Relaxed point defects in Na5Hf4Au3O12 (Cmcm)

Each is one defect in a periodic cell, named by the atoms that it adds and removes. Nearby atoms may have rearranged, and its site needn't be the most stable one. Unless it was free, the lattice is the bulk crystal's, which may come from another functional.

Hf in place of one O atom (Au18Hf25Na30O71, charge -1, atomic moments summing to 0.8 μB), loosely relaxed in r2SCAN:
144
Lattice="-9.7892 0 0 -4.8946 8.4959 0 0 0 -23.3296" pbc="T T T"
Na -4.769 2.548 -23.207
O -9.648 1.373 -21.96
O -7.852 4.684 -21.983
O -6.585 7.497 -21.987
O -6.643 1.897 -21.885
O -9.757 7.06 -21.927
O -12.746 7.515 -21.86
O -2.955 1.933 -21.773
O -4.75 4.282 -21.751
O -11.638 4.724 -21.74
Na -9.677 3.723 -21.212
Hf -1.625 0.732 -20.899
Hf -7.968 0.802 -20.864
Hf -6.5 3.684 -20.704
Na -4.819 6.361 -20.742
Hf -11.31 6.496 -20.7
Hf -8.063 6.469 -20.731
Hf -3.157 3.644 -20.501
O -11.039 2.636 -19.94
O -8.162 2.64 -19.809
O -6.674 5.421 -19.777
O -7.847 8.23 -19.842
O -12.817 5.499 -19.574
O -9.706 5.822 -19.597
O -11.505 8.302 -19.602
O -4.935 3.034 -19.48
Na -4.63 0.815 -18.983
Au -14.486 8.237 -18.746
Hf -9.74 2.367 -18.512
Au -2.402 3.224 -17.459
Au -13.037 5.714 -17.521
Au -9.845 5.954 -17.515
Au -11.773 8.403 -17.517
Au -5.174 3.286 -17.417
Au -1.887 0.676 -17.276
Au -6.008 6.493 -17.26
Au -8.043 3.939 -17.182
O -6.924 0.033 -15.482
O -12.945 5.684 -15.454
O -9.9 6.149 -15.466
O -5.035 3.333 -15.377
O -3.161 0.074 -15.275
O -6.9 5.652 -15.326
O -9.891 0.433 -15.206
O -8.034 2.861 -15.239
O -1.871 2.923 -15.108
Na -5.035 1.138 -14.633
Na -9.868 3.998 -14.486
Na -4.998 6.77 -14.529
Hf -11.542 6.781 -14.327
Hf -8.233 6.824 -14.307
Hf -8.312 1.112 -14.244
Hf -1.726 1.107 -14.234
Hf -6.663 3.945 -14.155
Hf -3.353 3.907 -14.224
O -11.758 5.058 -13.179
O -9.929 7.465 -13.191
O -12.916 7.813 -13.171
O -6.773 2.145 -13.086
O -3.257 2.174 -13.071
O -5.005 4.671 -13.081
O -8.101 4.997 -13.1
O -6.828 7.785 -13.088
O -9.864 1.839 -13.012
Na -6.489 0.167 -11.69
Na -3.502 0.169 -11.672
Na -9.883 5.773 -11.669
Na -3.48 5.829 -11.657
Na -6.513 5.855 -11.662
Na -0.107 0.091 -11.628
Na -4.991 2.929 -11.623
Na -11.394 2.954 -11.643
Na -8.371 2.95 -11.615
O -4.967 1.228 -10.065
O -9.864 4.076 -10.081
O -11.701 6.53 -10.053
O -4.966 6.903 -10.077
O -8.02 0.869 -10.041
O -1.913 0.869 -10.046
O -6.804 3.698 -10.039
O -3.13 3.703 -10.038
O -8.033 6.541 -10.036
Hf -6.602 1.933 -8.96
Hf -3.327 1.936 -8.964
Hf -11.497 4.768 -8.968
Hf -8.222 4.769 -8.972
Hf -13.114 7.6 -8.969
Hf -6.606 7.601 -8.965
Na -9.858 1.923 -8.708
Na -4.963 4.756 -8.715
Na -9.856 7.588 -8.707
O -6.788 0.151 -7.869
O -3.135 0.156 -7.865
O -4.962 2.632 -7.86
O -8.036 2.988 -7.869
O -1.89 2.986 -7.87
O -9.858 5.462 -7.867
O -12.925 5.821 -7.87
O -6.786 5.817 -7.876
O -4.963 8.293 -7.865
Au -6.659 5.67 -5.854
Au -6.665 0.008 -5.846
Au -4.888 2.601 -5.824
Au -8.037 2.819 -5.84
Au -1.77 2.838 -5.845
Au -9.785 5.426 -5.834
Au -12.927 5.656 -5.84
Au -4.885 8.267 -5.828
Au -8.031 8.495 -5.837
O -4.833 2.407 -3.783
O -7.901 2.75 -3.798
O -1.783 2.764 -3.799
O -9.736 5.232 -3.796
O -12.792 5.591 -3.797
O -6.667 5.6 -3.811
O -4.832 8.08 -3.786
O -11.566 8.434 -3.803
O -7.896 8.437 -3.795
Na -9.735 1.699 -2.999
Na -4.838 4.532 -2.985
Na -9.732 7.363 -3.045
Hf -6.465 1.705 -2.706
Hf -3.202 1.708 -2.704
Hf -11.37 4.531 -2.719
Hf -8.087 4.533 -2.742
Hf -12.981 7.363 -2.72
Hf -6.473 7.369 -2.725
O -7.877 0.627 -1.601
O -1.783 0.634 -1.604
O -4.831 0.983 -1.584
O -6.662 3.483 -1.639
O -2.986 3.467 -1.593
O -9.727 3.805 -1.604
O -11.557 6.298 -1.615
O -7.903 6.306 -1.636
O -4.83 6.621 -1.623
Na -9.663 5.551 -0.174
Na -11.258 2.6 -0.108
Na -8.155 2.625 -0.131
Na -6.322 5.452 -0.11
Na -8.256 8.231 -0.097
Na -11.197 8.282 -0.071
Na -4.797 8.258 -0.102
Na -3.28 5.41 -0.033

Hf in place of one O atom (Au18Hf25Na30O71, charge -3, atomic moments summing to 0.8 μB), loosely relaxed in r2SCAN:
144
Lattice="-9.7892 0 0 -4.8946 8.4959 0 0 0 -23.3296" pbc="T T T"
Na -4.756 2.549 -23.194
O -9.637 1.384 -21.993
O -7.843 4.694 -21.985
O -6.57 7.519 -22.006
O -6.612 1.907 -21.904
O -9.742 7.081 -21.939
O -12.728 7.513 -21.883
O -2.927 1.956 -21.786
O -4.732 4.288 -21.759
O -11.617 4.74 -21.744
Na -9.669 3.728 -21.247
Hf -1.598 0.749 -20.91
Hf -7.95 0.807 -20.896
Na -4.786 6.376 -20.793
Hf -6.488 3.692 -20.689
Hf -11.287 6.509 -20.701
Hf -8.046 6.487 -20.743
Hf -3.138 3.65 -20.503
O -11.018 2.65 -19.952
O -8.169 2.631 -19.903
O -7.839 8.258 -19.862
O -6.611 5.469 -19.835
O -12.802 5.511 -19.581
O -9.684 5.859 -19.616
O -11.499 8.321 -19.61
O -4.905 3.02 -19.503
Na -4.605 0.804 -18.92
Au -14.48 8.245 -18.795
Hf -9.688 2.399 -18.523
Au -2.38 3.23 -17.472
Au -13.046 5.716 -17.516
Au -9.86 5.955 -17.508
Au -11.791 8.405 -17.51
Au -5.171 3.266 -17.417
Au -7.951 3.989 -17.358
Au -1.822 0.687 -17.252
Au -5.996 6.512 -17.251
O -6.951 0.002 -15.462
O -5.049 3.281 -15.361
O -12.96 5.646 -15.44
O -9.92 6.14 -15.444
O -3.169 0.042 -15.264
O -6.891 5.635 -15.299
O -9.912 0.37 -15.155
O -8.096 2.817 -15.129
O -1.899 2.874 -15.097
Na -5.05 1.09 -14.596
Na -9.891 3.976 -14.547
Na -5.008 6.719 -14.489
Hf -11.56 6.75 -14.305
Hf -8.246 6.784 -14.304
Hf -8.331 1.087 -14.207
Hf -1.742 1.067 -14.205
Hf -6.709 3.887 -14.174
Hf -3.379 3.867 -14.21
O -11.766 5.015 -13.174
O -9.944 7.435 -13.175
O -3.274 2.136 -13.051
O -5.014 4.634 -13.071
O -8.124 4.963 -13.096
O -6.852 7.746 -13.066
O -12.927 7.756 -13.134
O -9.894 1.794 -12.973
O -6.757 2.09 -13.046
Na -6.487 0.124 -11.679
Na -3.527 0.122 -11.664
Na -9.9 5.737 -11.673
Na -6.529 5.798 -11.663
Na -3.496 5.781 -11.651
Na -0.116 0.04 -11.625
Na -11.403 2.909 -11.625
Na -8.387 2.915 -11.613
Na -5.015 2.885 -11.637
O -8.049 0.845 -10.062
O -1.922 0.846 -10.066
O -4.984 1.156 -10.117
O -6.827 3.692 -10.059
O -3.142 3.696 -10.056
O -9.879 4.055 -10.085
O -11.705 6.52 -10.077
O -8.06 6.532 -10.056
O -4.984 6.872 -10.077
Hf -6.594 1.92 -8.977
Hf -3.374 1.925 -8.975
Hf -11.517 4.755 -8.979
Hf -8.234 4.755 -8.983
Hf -13.126 7.594 -8.991
Hf -6.626 7.598 -8.987
Na -9.878 1.915 -8.688
Na -4.978 4.75 -8.674
Na -9.871 7.58 -8.706
O -4.987 2.569 -7.965
O -6.809 0.144 -7.872
O -3.14 0.154 -7.864
O -8.035 2.978 -7.873
O -1.924 2.977 -7.88
O -9.873 5.442 -7.869
O -12.904 5.837 -7.892
O -6.837 5.832 -7.895
O -4.977 8.272 -7.869
Au -6.677 5.696 -5.853
Au -6.67 0.014 -5.847
Au -3.117 0.02 -5.833
Au -7.961 2.84 -5.839
Au -1.864 2.855 -5.842
Au -4.909 3.505 -5.847
Au -9.791 5.411 -5.833
Au -12.929 5.669 -5.834
Au -4.889 8.254 -5.827
O -7.877 2.771 -3.79
O -1.791 2.787 -3.788
O -9.727 5.235 -3.788
O -12.741 5.636 -3.765
O -6.706 5.652 -3.786
O -4.822 8.085 -3.779
O -11.563 8.456 -3.8
O -7.877 8.461 -3.789
O -4.824 2.369 -3.7
Na -9.722 7.377 -3.052
Na -9.728 1.72 -3.028
Na -4.832 4.555 -3.044
Hf -6.422 1.725 -2.699
Hf -3.225 1.729 -2.696
Hf -11.365 4.545 -2.7
Hf -8.074 4.548 -2.723
Hf -12.965 7.389 -2.694
Hf -6.468 7.396 -2.695
O -7.869 0.632 -1.577
O -1.762 0.643 -1.582
O -6.652 3.505 -1.622
O -2.974 3.487 -1.57
O -9.716 3.814 -1.587
O -11.532 6.318 -1.585
O -7.903 6.326 -1.606
O -4.819 6.627 -1.612
O -4.817 0.95 -1.525
Na -9.658 5.568 -0.173
Na -11.237 2.583 -0.125
Na -8.139 2.626 -0.134
Na -6.305 5.451 -0.104
Na -8.248 8.248 -0.093
Na -11.168 8.287 -0.075
Na -4.784 8.27 -0.113
Na -3.263 5.408 -0.032

Hf in place of one O atom (Au18Hf25Na30O71, charge -5, atomic moments summing to 0.8 μB), loosely relaxed in r2SCAN:
144
Lattice="-9.7892 0 0 -4.8946 8.4959 0 0 0 -23.3296" pbc="T T T"
Na -4.736 2.562 -23.222
O -7.799 4.673 -22.057
O -9.696 7.177 -22.016
O -6.503 7.559 -22.028
O -9.594 1.396 -21.928
O -6.592 1.9 -21.887
O -11.562 4.704 -21.886
O -12.711 7.551 -21.898
O -2.896 1.934 -21.803
O -4.717 4.297 -21.816
Na -9.628 3.743 -21.266
Hf -1.582 0.744 -20.886
Hf -7.904 0.787 -20.859
Na -4.751 6.402 -20.769
Hf -11.218 6.468 -20.761
Hf -8.043 6.48 -20.816
Hf -6.463 3.714 -20.745
Hf -3.119 3.692 -20.586
O -11.025 2.689 -19.953
O -8.117 2.657 -19.85
O -6.587 5.478 -19.902
O -9.624 5.693 -19.886
O -7.832 8.227 -19.873
O -12.738 5.5 -19.754
O -11.437 8.263 -19.593
O -4.901 3.05 -19.527
Na -4.577 0.824 -18.944
Au -14.439 8.335 -18.754
Hf -9.689 2.547 -18.551
Au -2.543 3.145 -17.494
Au -13.069 5.782 -17.495
Au -11.755 8.355 -17.491
Au -5.177 3.319 -17.442
Au -7.781 4.255 -17.379
Au -10.33 4.872 -17.251
Au -5.92 6.456 -17.299
Au -1.815 0.661 -17.238
O -5.063 3.272 -15.382
O -11.836 8.457 -15.448
O -12.982 5.647 -15.258
O -9.93 6.104 -15.299
O -3.179 0.017 -15.247
O -9.928 0.348 -15.153
O -8.103 2.787 -15.202
O -6.885 5.669 -15.235
O -1.932 2.851 -15.081
Na -5.051 1.081 -14.582
Na -9.904 3.919 -14.421
Na -5.023 6.718 -14.445
Hf -8.289 6.763 -14.268
Hf -8.334 1.07 -14.227
Hf -1.762 1.05 -14.186
Hf -6.737 3.883 -14.209
Hf -3.38 3.877 -14.185
Hf -11.548 6.714 -14.241
O -6.781 2.084 -13.075
O -5.044 4.595 -13.069
O -8.133 4.922 -13.071
O -11.744 4.96 -13.082
O -9.939 7.477 -13.091
O -12.941 7.78 -13.104
O -9.891 1.806 -12.99
O -3.277 2.106 -13.023
O -6.848 7.751 -13.036
Na -6.488 0.112 -11.665
Na -5.031 2.864 -11.655
Na -6.529 5.775 -11.659
Na -0.109 0.049 -11.634
Na -3.532 0.104 -11.645
Na -11.401 2.923 -11.62
Na -8.386 2.908 -11.616
Na -9.898 5.75 -11.644
Na -3.513 5.751 -11.619
O -8.049 0.87 -10.09
O -1.912 0.858 -10.077
O -4.987 1.153 -10.144
O -6.824 3.704 -10.066
O -3.156 3.714 -10.071
O -9.868 4.056 -10.097
O -8.075 6.547 -10.078
O -11.662 6.561 -10.139
O -4.987 6.878 -10.092
Hf -6.601 1.925 -9.007
Hf -3.37 1.94 -9.004
Hf -11.529 4.789 -8.994
Hf -8.242 4.765 -8.997
Hf -13.113 7.587 -9.015
Hf -6.624 7.599 -9.002
Na -9.889 1.923 -8.673
Na -9.871 7.591 -8.703
Na -4.965 4.751 -8.551
O -4.986 2.526 -7.997
O -12.84 5.893 -7.976
O -6.822 0.162 -7.877
O -3.128 0.172 -7.873
O -8.041 2.982 -7.878
O -1.946 3.005 -7.892
O -9.876 5.44 -7.869
O -6.874 5.857 -7.925
O -4.974 8.274 -7.88
Au -6.672 0.04 -5.853
Au -3.802 5.504 -5.85
Au -6.672 5.696 -5.854
Au -3.093 0.044 -5.837
Au -8.002 2.848 -5.836
Au -1.931 2.945 -5.842
Au -5.124 3.283 -5.818
Au -9.786 5.407 -5.831
Au -4.877 8.238 -5.832
O -7.873 2.796 -3.781
O -1.798 2.831 -3.783
O -9.712 5.252 -3.783
O -4.805 8.112 -3.776
O -11.559 8.486 -3.809
O -7.848 8.494 -3.787
O -4.807 2.332 -3.677
O -12.676 5.688 -3.687
O -6.728 5.692 -3.75
Na -4.81 4.569 -3.154
Na -9.701 7.407 -3.058
Na -9.725 1.75 -3.038
Hf -6.418 1.741 -2.675
Hf -3.199 1.757 -2.673
Hf -11.362 4.592 -2.688
Hf -8.066 4.574 -2.697
Hf -12.936 7.392 -2.688
Hf -6.45 7.418 -2.685
O -7.846 0.67 -1.558
O -1.732 0.679 -1.575
O -6.629 3.525 -1.618
O -2.968 3.511 -1.556
O -9.688 3.832 -1.566
O -7.892 6.363 -1.579
O -4.804 6.662 -1.603
O -4.8 0.968 -1.507
O -11.477 6.374 -1.537
Na -9.668 5.603 -0.186
Na -8.12 2.643 -0.122
Na -11.216 2.661 -0.097
Na -6.261 5.48 -0.131
Na -3.267 5.46 -0.059
Na -14.537 8.321 -0.109
Na -11.147 8.312 -0.079
Na -8.213 8.303 -0.087

Hf in place of one Na atom (Au18Hf25Na29O72, charge +3), loosely relaxed in r2SCAN:
144
Lattice="-9.7892 0 0 -4.8946 8.4959 0 0 0 -23.3296" pbc="T T T"
Na -11.241 2.843 -23.299
Na -9.694 5.624 -23.279
Na -3.44 5.638 -23.327
O -6.666 1.762 -22.009
O -9.936 7.475 -22.029
O -12.685 7.75 -22.011
O -4.885 4.432 -21.858
O -9.781 1.631 -21.806
O -3.018 2.014 -21.796
O -7.922 4.836 -21.834
O -11.644 4.85 -21.803
O -6.758 7.685 -21.823
Hf -6.484 3.775 -20.765
Hf -8.187 0.932 -20.683
Hf -1.643 0.942 -20.685
Hf -3.251 3.746 -20.7
Hf -11.439 6.552 -20.671
Hf -8.058 6.588 -20.709
Na -9.755 3.781 -19.999
Na -4.908 0.914 -19.776
O -7.826 2.643 -19.677
O -9.765 6.023 -19.686
O -9.779 0.301 -19.57
O -1.881 2.68 -19.563
O -4.91 3.151 -19.587
O -12.78 5.501 -19.568
O -6.783 5.461 -19.613
O -11.757 8.286 -19.596
O -7.871 8.3 -19.566
Na -4.901 6.591 -19.368
Au -7.881 2.673 -17.568
Au -9.801 5.988 -17.561
Au -9.808 0.34 -17.495
Au -1.843 2.728 -17.503
Au -4.899 3.122 -17.516
Au -12.768 5.505 -17.497
Au -6.835 5.494 -17.519
Au -11.7 8.353 -17.522
Au -7.911 8.359 -17.507
O -9.8 0.318 -15.467
O -7.895 2.693 -15.52
O -1.877 2.709 -15.468
O -4.89 3.148 -15.479
O -12.801 5.53 -15.475
O -6.795 5.533 -15.493
O -9.797 5.988 -15.505
O -11.676 8.368 -15.488
O -7.908 8.374 -15.479
Na -4.906 6.624 -14.872
Na -4.902 0.964 -14.846
Na -9.775 3.797 -14.84
Hf -8.155 0.962 -14.336
Hf -1.644 0.962 -14.317
Hf -6.536 3.788 -14.342
Hf -3.258 3.79 -14.32
Hf -11.43 6.623 -14.333
Hf -8.161 6.626 -14.335
O -6.757 2.041 -13.253
O -7.95 4.861 -13.262
O -12.831 7.705 -13.251
O -9.789 1.665 -13.232
O -3.049 2.036 -13.236
O -4.906 4.493 -13.24
O -11.645 4.872 -13.238
O -9.794 7.321 -13.239
O -6.757 7.694 -13.244
Na -9.78 0.007 -11.663
Na -6.4 0.006 -11.667
Na -3.402 0.001 -11.664
Na -11.298 2.84 -11.655
Na -8.301 2.839 -11.671
Na -4.915 2.844 -11.659
Na -9.81 5.66 -11.67
Na -6.403 5.67 -11.68
Na -3.405 5.666 -11.663
O -7.94 0.792 -10.085
O -1.863 0.806 -10.081
O -4.904 1.178 -10.094
O -6.754 3.627 -10.09
O -3.06 3.635 -10.072
O -9.807 4.007 -10.095
O -11.653 6.458 -10.075
O -7.945 6.461 -10.101
O -4.9 6.834 -10.101
Hf -6.543 1.873 -8.999
Hf -3.273 1.872 -8.996
Hf -11.439 4.709 -8.99
Hf -8.161 4.708 -9.012
Hf -13.057 7.536 -8.997
Hf -6.545 7.535 -9.013
Na -9.812 1.872 -8.461
Na -4.902 4.7 -8.485
Na -9.807 7.53 -8.49
O -3.026 0.119 -7.857
O -7.918 2.964 -7.862
O -9.792 5.348 -7.854
O -6.788 5.793 -7.86
O -4.91 8.179 -7.864
O -6.79 0.13 -7.844
O -4.909 2.508 -7.827
O -1.911 2.968 -7.835
O -12.805 5.8 -7.819
Au -3.032 0.116 -5.826
Au -6.816 0.161 -5.813
Au -4.896 2.512 -5.775
Au -7.893 2.98 -5.835
Au -1.942 3.013 -5.812
Au -9.779 5.374 -5.817
Au -12.79 5.813 -5.769
Au -6.753 5.789 -5.828
Au -4.894 8.171 -5.835
Na -9.815 1.905 -3.911
O -2.996 0.188 -3.762
O -7.898 2.992 -3.762
O -6.787 5.818 -3.772
O -4.891 8.193 -3.762
O -6.876 0.212 -3.745
O -4.88 2.473 -3.654
O -1.909 3.035 -3.727
O -9.81 5.344 -3.746
O -12.729 5.852 -3.653
Na -9.832 7.58 -3.56
Na -4.867 4.714 -3.352
Hf -6.554 1.942 -2.665
Hf -3.18 1.902 -2.62
Hf -11.387 4.712 -2.575
Hf -8.152 4.752 -2.633
Hf -13.088 7.564 -2.648
Hf -6.547 7.552 -2.65
O -1.86 0.815 -1.519
O -6.753 3.646 -1.536
O -3.035 3.658 -1.499
O -9.787 4.055 -1.481
O -7.914 6.479 -1.531
O -4.892 6.86 -1.53
O -7.8 0.752 -1.328
O -5.033 1.026 -1.317
O -11.565 6.735 -1.328
Na -4.799 2.867 -0.055
Hf -6.376 0.002 -0.01
Na -8.336 2.855 -0.008
Na -6.344 5.65 -0.037
Na -8.197 8.493 -0.003
Na -4.994 8.489 0.001

Hf in place of one Au atom (Au17Hf25Na30O72, charge +3), loosely relaxed in r2SCAN:
144
Lattice="-9.7892 0 0 -4.8946 8.4959 0 0 0 -23.3296" pbc="T T T"
O -9.786 1.641 -21.734
O -6.745 2.033 -21.723
O -3.039 2.029 -21.727
O -4.892 4.49 -21.747
O -11.643 4.873 -21.731
O -7.931 4.873 -21.722
O -9.787 7.336 -21.738
O -12.837 7.705 -21.736
O -6.735 7.701 -21.742
Hf -8.122 0.966 -20.723
Hf -1.664 0.961 -20.722
Hf -6.519 3.81 -20.66
Hf -3.264 3.808 -20.664
Hf -11.426 6.615 -20.671
Hf -8.148 6.62 -20.669
Na -9.791 3.82 -20.432
Na -4.886 6.643 -20.41
Na -4.892 0.945 -20.341
O -7.966 2.739 -19.518
O -1.828 2.727 -19.522
O -4.892 3.094 -19.531
O -12.842 5.551 -19.529
O -6.719 5.559 -19.527
O -9.787 5.968 -19.529
O -11.707 8.381 -19.505
O -7.871 8.38 -19.51
O -9.783 0.301 -19.388
Hf -9.764 0.83 -17.499
Au -1.823 2.801 -17.5
Au -8.022 2.85 -17.5
Au -4.904 3.026 -17.5
Au -12.877 5.557 -17.499
Au -6.661 5.583 -17.499
Au -9.801 5.943 -17.5
Au -11.774 8.39 -17.5
Au -7.816 8.39 -17.499
O -9.784 0.301 -15.609
O -7.967 2.74 -15.48
O -1.829 2.727 -15.477
O -4.893 3.094 -15.469
O -12.843 5.551 -15.468
O -6.72 5.559 -15.47
O -9.788 5.968 -15.47
O -11.708 8.381 -15.494
O -7.872 8.38 -15.489
Na -4.893 0.945 -14.658
Na -9.793 3.821 -14.569
Na -4.887 6.644 -14.588
Hf -8.122 0.967 -14.276
Hf -1.666 0.962 -14.277
Hf -6.52 3.81 -14.338
Hf -3.265 3.807 -14.335
Hf -11.426 6.616 -14.328
Hf -8.149 6.62 -14.33
O -9.787 1.643 -13.266
O -6.745 2.032 -13.275
O -3.041 2.029 -13.272
O -4.893 4.49 -13.251
O -11.644 4.873 -13.269
O -7.931 4.873 -13.277
O -9.788 7.336 -13.26
O -12.837 7.706 -13.262
O -6.736 7.702 -13.258
Na -11.298 2.785 -11.558
Na -8.279 2.784 -11.557
Na -4.894 2.884 -11.561
Na -6.405 5.605 -11.567
Na -3.385 5.603 -11.563
Na -9.789 5.724 -11.558
Na -11.284 8.418 -11.553
Na -8.293 8.419 -11.552
Na -9.789 0.051 -11.547
O -7.953 0.799 -10.114
O -1.836 0.8 -10.112
O -4.895 1.149 -10.116
O -6.73 3.633 -10.109
O -3.059 3.633 -10.11
O -9.789 3.984 -10.119
O -11.623 6.465 -10.106
O -7.955 6.465 -10.108
O -4.895 6.813 -10.113
Hf -6.532 1.864 -8.977
Hf -3.26 1.866 -8.977
Hf -11.426 4.697 -8.975
Hf -8.154 4.698 -8.976
Hf -13.049 7.528 -8.975
Hf -6.532 7.528 -8.975
Na -9.794 1.862 -8.515
Na -4.899 4.696 -8.521
Na -9.792 7.522 -8.5
O -6.765 0.114 -7.881
O -3.029 0.113 -7.884
O -4.895 2.53 -7.887
O -7.925 2.943 -7.885
O -1.869 2.946 -7.882
O -9.789 5.357 -7.885
O -12.819 5.775 -7.884
O -6.765 5.778 -7.881
O -4.895 8.195 -7.887
Au -6.716 0.085 -5.834
Au -3.071 0.075 -5.835
Au -4.885 2.587 -5.835
Au -7.978 2.899 -5.835
Au -1.816 2.916 -5.835
Au -9.776 5.414 -5.835
Au -12.866 5.729 -5.834
Au -6.717 5.747 -5.835
Au -4.882 8.252 -5.835
O -6.763 0.113 -3.788
O -3.026 0.112 -3.785
O -4.893 2.53 -3.782
O -7.922 2.942 -3.784
O -1.866 2.945 -3.787
O -9.787 5.356 -3.784
O -12.816 5.774 -3.785
O -6.763 5.776 -3.788
O -4.893 8.193 -3.783
Na -9.79 1.86 -3.159
Na -9.789 7.521 -3.172
Na -4.895 4.695 -3.147
Hf -6.53 1.863 -2.692
Hf -3.257 1.865 -2.692
Hf -11.424 4.696 -2.693
Hf -8.152 4.697 -2.692
Hf -13.046 7.527 -2.694
Hf -6.53 7.527 -2.694
O -7.951 0.798 -1.555
O -1.833 0.799 -1.558
O -4.892 1.148 -1.553
O -6.728 3.632 -1.56
O -3.056 3.632 -1.558
O -11.621 6.464 -1.562
O -7.953 6.464 -1.561
O -4.893 6.811 -1.557
O -9.787 3.983 -1.55
Na -9.788 0.05 -0.123
Na -11.295 2.783 -0.111
Na -8.279 2.783 -0.112
Na -4.893 2.885 -0.109
Na -6.404 5.606 -0.101
Na -3.385 5.602 -0.106
Na -9.788 5.724 -0.11
Na -11.284 8.419 -0.114
Na -8.29 8.42 -0.117

Hf in place of one Au atom (Au17Hf25Na30O72, charge +2, atomic moments summing to 0.7 μB), relaxed in r2SCAN:
144
Lattice="-9.7892 0 0 -4.8946 8.4959 0 0 0 -23.3296" pbc="T T T"
O -9.785 1.667 -21.783
O -6.74 2.038 -21.752
O -3.052 2.031 -21.753
O -4.895 4.494 -21.754
O -9.785 7.342 -21.75
O -12.834 7.7 -21.764
O -6.739 7.702 -21.764
O -11.637 4.869 -21.739
O -7.935 4.871 -21.727
Hf -8.129 0.971 -20.741
Hf -1.653 0.979 -20.735
Hf -11.428 6.618 -20.668
Hf -8.144 6.627 -20.668
Hf -6.518 3.803 -20.649
Hf -3.258 3.802 -20.647
Na -9.782 3.821 -20.364
Na -4.889 6.644 -20.425
Na -4.889 0.95 -20.333
O -1.831 2.722 -19.551
O -9.784 0.311 -19.482
O -7.953 2.711 -19.529
O -4.894 3.093 -19.541
O -12.846 5.562 -19.543
O -6.72 5.565 -19.537
O -9.785 5.975 -19.532
O -11.691 8.394 -19.53
O -7.868 8.391 -19.522
Hf -9.72 0.48 -17.5
Au -8.034 2.746 -17.5
Au -1.735 2.75 -17.499
Au -4.898 3.03 -17.5
Au -12.935 5.587 -17.499
Au -6.628 5.597 -17.499
Au -9.8 5.942 -17.499
Au -11.76 8.378 -17.499
Au -7.793 8.397 -17.499
O -9.784 0.311 -15.516
O -7.953 2.71 -15.47
O -4.894 3.091 -15.459
O -12.847 5.561 -15.454
O -6.722 5.563 -15.46
O -9.786 5.973 -15.465
O -11.691 8.393 -15.468
O -7.869 8.39 -15.477
O -1.832 2.721 -15.448
Na -4.889 0.95 -14.663
Na -9.783 3.819 -14.635
Na -4.891 6.642 -14.572
Hf -3.259 3.8 -14.351
Hf -8.129 0.97 -14.257
Hf -1.654 0.978 -14.264
Hf -6.519 3.801 -14.349
Hf -11.428 6.617 -14.329
Hf -8.145 6.625 -14.33
O -11.638 4.868 -13.26
O -7.935 4.87 -13.271
O -9.785 1.666 -13.217
O -6.74 2.037 -13.246
O -3.052 2.03 -13.245
O -4.896 4.493 -13.245
O -9.785 7.341 -13.247
O -12.835 7.699 -13.234
O -6.739 7.701 -13.235
Na -9.792 0.042 -11.562
Na -11.306 2.813 -11.593
Na -8.275 2.808 -11.586
Na -4.894 2.858 -11.606
Na -6.401 5.613 -11.597
Na -3.39 5.61 -11.595
Na -9.79 5.704 -11.596
Na -11.288 8.427 -11.581
Na -8.29 8.434 -11.584
O -7.954 0.8 -10.106
O -1.841 0.802 -10.103
O -4.898 1.153 -10.112
O -6.732 3.636 -10.099
O -3.062 3.635 -10.102
O -9.793 3.989 -10.113
O -11.631 6.465 -10.102
O -7.953 6.463 -10.106
O -4.898 6.812 -10.107
Hf -6.535 1.868 -8.982
Hf -3.264 1.869 -8.983
Hf -11.431 4.701 -8.98
Hf -8.158 4.701 -8.98
Hf -13.052 7.531 -8.979
Hf -6.537 7.531 -8.98
Na -9.802 1.867 -8.531
Na -4.908 4.699 -8.534
Na -9.8 7.53 -8.529
O -6.768 0.117 -7.88
O -3.034 0.115 -7.884
O -4.899 2.534 -7.886
O -7.93 2.945 -7.884
O -1.874 2.95 -7.88
O -9.793 5.366 -7.885
O -12.824 5.777 -7.883
O -6.769 5.781 -7.879
O -4.899 8.199 -7.886
Au -6.717 0.089 -5.835
Au -3.082 0.076 -5.835
Au -4.886 2.599 -5.835
Au -7.984 2.903 -5.835
Au -1.818 2.923 -5.835
Au -9.78 5.431 -5.835
Au -12.872 5.732 -5.835
Au -6.72 5.753 -5.835
Au -4.885 8.263 -5.835
O -6.763 0.116 -3.789
O -3.029 0.116 -3.786
O -4.895 2.534 -3.784
O -7.925 2.946 -3.786
O -1.868 2.95 -3.79
O -9.789 5.367 -3.784
O -12.82 5.777 -3.786
O -6.764 5.781 -3.79
O -4.894 8.2 -3.783
Na -9.795 1.868 -3.137
Na -4.902 4.698 -3.134
Na -9.791 7.532 -3.139
Hf -6.531 1.868 -2.688
Hf -3.259 1.87 -2.688
Hf -11.426 4.701 -2.69
Hf -8.153 4.702 -2.689
Hf -13.048 7.53 -2.69
Hf -6.532 7.531 -2.689
O -7.95 0.8 -1.564
O -1.837 0.802 -1.567
O -4.894 1.153 -1.559
O -6.728 3.635 -1.571
O -3.059 3.636 -1.568
O -9.789 3.99 -1.556
O -11.627 6.464 -1.567
O -7.949 6.464 -1.564
O -4.894 6.812 -1.562
Na -9.79 0.041 -0.106
Na -11.306 2.813 -0.077
Na -8.274 2.808 -0.087
Na -4.892 2.858 -0.063
Na -6.399 5.614 -0.071
Na -3.388 5.609 -0.074
Na -9.788 5.704 -0.072
Na -11.285 8.428 -0.089
Na -8.287 8.436 -0.087
